Relaxed structures: InSe

Biaxial strain was applied to InSe in the (110) plane. Positive strain is tensile. The atoms and the rest of the lattice relaxed, so that the only stress is the imposed one.

InSe (I4/mmm), -1% biaxial strain in the (110) plane, relaxed in r2SCAN (VASP):
{"group": "Fmmm", "cell": {"a": 5.844, "b": 5.934, "c": 11.394}, "sites": [["In", "8i", 0, 0, 0.123], ["Se", "8i", 0, 0, 0.3541]]}

InSe (I4/mmm), -1% biaxial strain in the (110) plane, relaxed in PBEsol (VASP):
{"group": "Fmmm", "cell": {"a": 5.789, "b": 5.874, "c": 11.263}, "sites": [["In", "8i", 0, 0, 0.1241], ["Se", "8i", 0, 0, 0.3587]]}

InSe (I4/mmm), -2% biaxial strain in the (110) plane, relaxed in r2SCAN (VASP):
{"group": "Fmmm", "cell": {"a": 5.785, "b": 5.966, "c": 11.279}, "sites": [["In", "8i", 0, 0, 0.1232], ["Se", "8i", 0, 0, 0.3553]]}

InSe (I4/mmm), -2% biaxial strain in the (110) plane, relaxed in PBEsol (VASP):
{"group": "Fmmm", "cell": {"a": 5.731, "b": 5.901, "c": 11.149}, "sites": [["In", "8i", 0, 0, 0.1243], ["Se", "8i", 0, 0, 0.3599]]}

InSe (I4/mmm), -3% biaxial strain in the (110) plane, relaxed in r2SCAN (VASP):
{"group": "Fmmm", "cell": {"a": 5.725, "b": 5.998, "c": 11.164}, "sites": [["In", "8i", 0, 0, 0.1234], ["Se", "8i", 0, 0, 0.3565]]}

InSe (I4/mmm), -3% biaxial strain in the (110) plane, relaxed in PBEsol (VASP):
{"group": "Fmmm", "cell": {"a": 5.672, "b": 5.927, "c": 11.036}, "sites": [["In", "8i", 0, 0, 0.1246], ["Se", "8i", 0, 0, 0.361]]}

InSe (I4/mmm), -3% biaxial strain in the (110) plane, other dimensions held, relaxed in r2SCAN (VASP):
{"group": "Fmmm", "cell": {"a": 5.725, "b": 5.903, "c": 11.164}, "sites": [["In", "8i", 0, 0, 0.1232], ["Se", "8i", 0, 0, 0.3566]]}

InSe (I4/mmm), -3% biaxial strain in the (110) plane, other dimensions held, relaxed in PBEsol (VASP):
{"group": "Fmmm", "cell": {"a": 5.672, "b": 5.848, "c": 11.036}, "sites": [["In", "8i", 0, 0, 0.1243], ["Se", "8i", 0, 0, 0.361]]}
